Relaxed surfaces of Ca4IrO6 (R-3c)

Miller indices refer to the conventional cell with roughly a = 9.3 Å, c = 11.1 Å. A slab's termination, or an adsorbate's site, needn't be the most stable one. Unless it was free, the lattice is the bulk crystal's, which may come from another functional.

A (01-11) slab (40 Ca, 10 Ir and 60 O atoms, net moment 6 μB), relaxed in r2SCAN with the first 40 atoms held:
110
Lattice="9.3684 0 0 -4.6016 13.7185 0 0 0 26.5673" pbc="T T F"
O 8.088 1.46 11.223
Ca -1.901 7.965 11.286
O -1.833 12.727 11.452
Ir 4.48 8.849 11.656
O 1.425 4.972 11.86
Ca 1.493 9.733 12.025
O 5.474 2.52 12.089
Ca 1.039 0.447 12.202
Ca 4.408 0.469 12.181
O 5.03 7.009 12.233
O 0.386 7.612 12.168
O 0.872 12.119 12.271
Ca 6.142 4.892 12.389
O 6.119 9.636 12.533
Ir -0.24 5.781 12.743
O 2.77 1.926 12.954
Ca 2.747 6.67 13.097
O 3.415 13.161 13.215
O -0.865 3.95 13.318
O 3.859 4.553 13.254
Ca -1.518 11.115 13.284
Ca 4.481 11.093 13.305
O 3.415 9.042 13.398
Ca 7.396 1.829 13.461
O -1.904 6.59 13.627
Ir 4.409 2.713 13.831
O -3.248 12.553 14.035
Ca 1.422 3.597 14.2
O 0.315 1.475 14.343
O 0.802 10.102 14.264
O 4.959 0.872 14.407
O 0.801 5.983 14.446
Ca 5.735 8.029 14.377
Ca -0.265 8.051 14.356
Ca 1.47 12.474 14.564
O 6.048 3.499 14.708
Ir 4.456 13.363 14.918
O -1.903 9.508 15.129
Ca 2.675 0.533 15.272
O 3.344 7.025 15.39
O 4.844 3.352 6.687
O 1.06 1.132 7.947
O 5.348 5.897 7.907
Ir 4.604 4.183 8.156
Ca 1.718 3.234 8.27
O 7.594 0.687 8.7
O -0.555 3.341 8.913
Ca 7.514 5.381 8.853
Ca -0.43 9.599 8.852
O 3.81 2.516 9.034
O -1.396 11.647 8.968
O -0.649 7.405 9.082
Ca 2.799 0.27 9.177
O 2.981 5.069 9.23
Ca 3.282 9.804 9.268
Ir -0.192 1.267 9.398
O 1.39 10.808 9.681
Ca 6.029 2.058 9.79
Ca 4.533 6.659 9.862
O 5.511 8.828 9.883
O 5.417 4.474 10.045
O -4.275 13.203 10.065
O 0.471 13.704 10.071
Ca 1.13 6.575 10.169
O 1.409 2.041 10.419
Ca -3.162 11.12 10.388
Ir -0.182 11.862 10.54
O 2.82 8.056 10.621
Ca 2.782 12.879 10.819
Ca -0.234 3.493 11.144
Ca 3.231 3.551 11.125
O -1.361 5.562 11.081
O -0.846 10.046 11.12
O 3.909 10.763 11.127
Ca -1.496 4.935 15.438
Ca 4.4 4.982 15.444
O 3.268 2.927 15.522
O 3.812 11.464 15.457
Ca 2.771 9.33 15.632
O -0.899 12.207 15.577
O 7.389 0.442 15.947
Ir -0.244 10.335 16.074
O 6.047 6.415 16.169
Ca -3.147 11.151 16.186
Ca 5.69 1.912 16.405
O 0.64 4.027 16.5
O 0.359 8.405 16.538
Ca -0.248 1.85 16.709
Ca 1.443 6.35 16.74
O 5.047 9.135 16.732
O -3.889 13.383 16.721
Ir 4.429 7.198 17.167
Ca -1.999 8.124 17.235
O 1.345 11.28 17.171
Ca 3.265 12.462 17.325
O 7.584 3.459 17.351
O -0.907 6.01 17.538
O 3.971 1.097 17.581
O 3.929 5.164 17.641
Ca 2.751 3.104 17.73
Ca -0.541 12.636 17.767
O -1.315 10.398 17.877
O 2.786 8.197 18.075
Ca 6.304 5.284 18.255
Ir -0.14 4.342 18.4
Ca 0.943 9.385 18.398
O 0.587 2.613 18.663
O 5.757 7.394 18.787
Ca 4.569 9.12 19.001
O 0.159 5.173 19.873
